Computed properties of CdPO2Cl (P21/m)

CdPO2Cl was modelled from CdSbO2Cl (P21/m; itself a constructed crystal) by replacing Sb by P.

How was it computed?
We optimised the atoms and lattice with plane-wave r2SCAN in our DFT code, keeping the symmetry. We then ran the hybrid HSE06 (VASP) on the result. For comparison we relaxed it with PBEsol (our DFT code).

Computing times, on virtual CPUs of a shared AMD EPYC server
Method | k-points | One run
r2SCAN (our DFT code) | 4×6×3 | 42 s on 1 CPU
PBEsol (our DFT code) | 4×6×3 | 18 s on 1 CPU
r2SCAN+D4 (our DFT code) | 4×6×3 | 26 s on 1 CPU
OFR2 (VASP) | 4×6×3 | not given
HSE06 (VASP) | 2×3×2 | not given
PBE0 (our DFT code) | 2×3×2 | 33 s on 1 CPU
One run is the wall time to compute the 10-atom cell from scratch, at fixed geometry with those k-points, plus any analysis of its bands, orbitals and charges, which differs between methods.

A machine-learned potential finds that this structure, once disturbed, distorts and gains at least 57 meV per atom. The formation energy's elemental references include orthorhombic P.

Where are the atoms?
Monoclinic, P21/m (No. 11), with a = 6.427 Å, b = 3.872 Å, c = 6.777 Å, β = 104.2°
O 2e (0.051, 1/4, 0.938), 2e (0.029, 1/4, 0.325)
Cl 2e (0.442, 1/4, 0.694)
Cd 2e (0.220, 3/4, 0.455)
P 2e (0.885, 1/4, 0.093)

Cd has 3 Cl at 2.61 to 2.70 and 4 O at 2.35 to 2.80 Å; P has 4 O at 1.62 to 2.00 Å.

What is known of its stability?
At 0 K, r2SCAN finds it unstable, with imaginary vibration at the zone centre (down to 447i cm⁻¹).

What does the calculation predict?
Band gap (eV): r2SCAN gives 2.39, HSE06 gives 3.25, PBEsol gives 2.04
Formation energy (eV/atom): r2SCAN gives −1.411, PBEsol gives −1.310
Volume per atom (Å³): r2SCAN gives 16.35, PBEsol gives 16.01
Harmonic-mean electron mass (m_e): r2SCAN gives 1.144, PBEsol gives 1.267
Harmonic-mean hole mass (m_e): r2SCAN gives 1.29, PBEsol gives 1.17
Long-wavelength refractive index: r2SCAN gives 1.98, PBEsol gives 2.09

In r2SCAN the gap is indirect; the valence edge is mainly O p, P p and P s. The machine-learned potential SevenNet-0+D3(BJ) has no result, as it relaxes the crystal to another structure.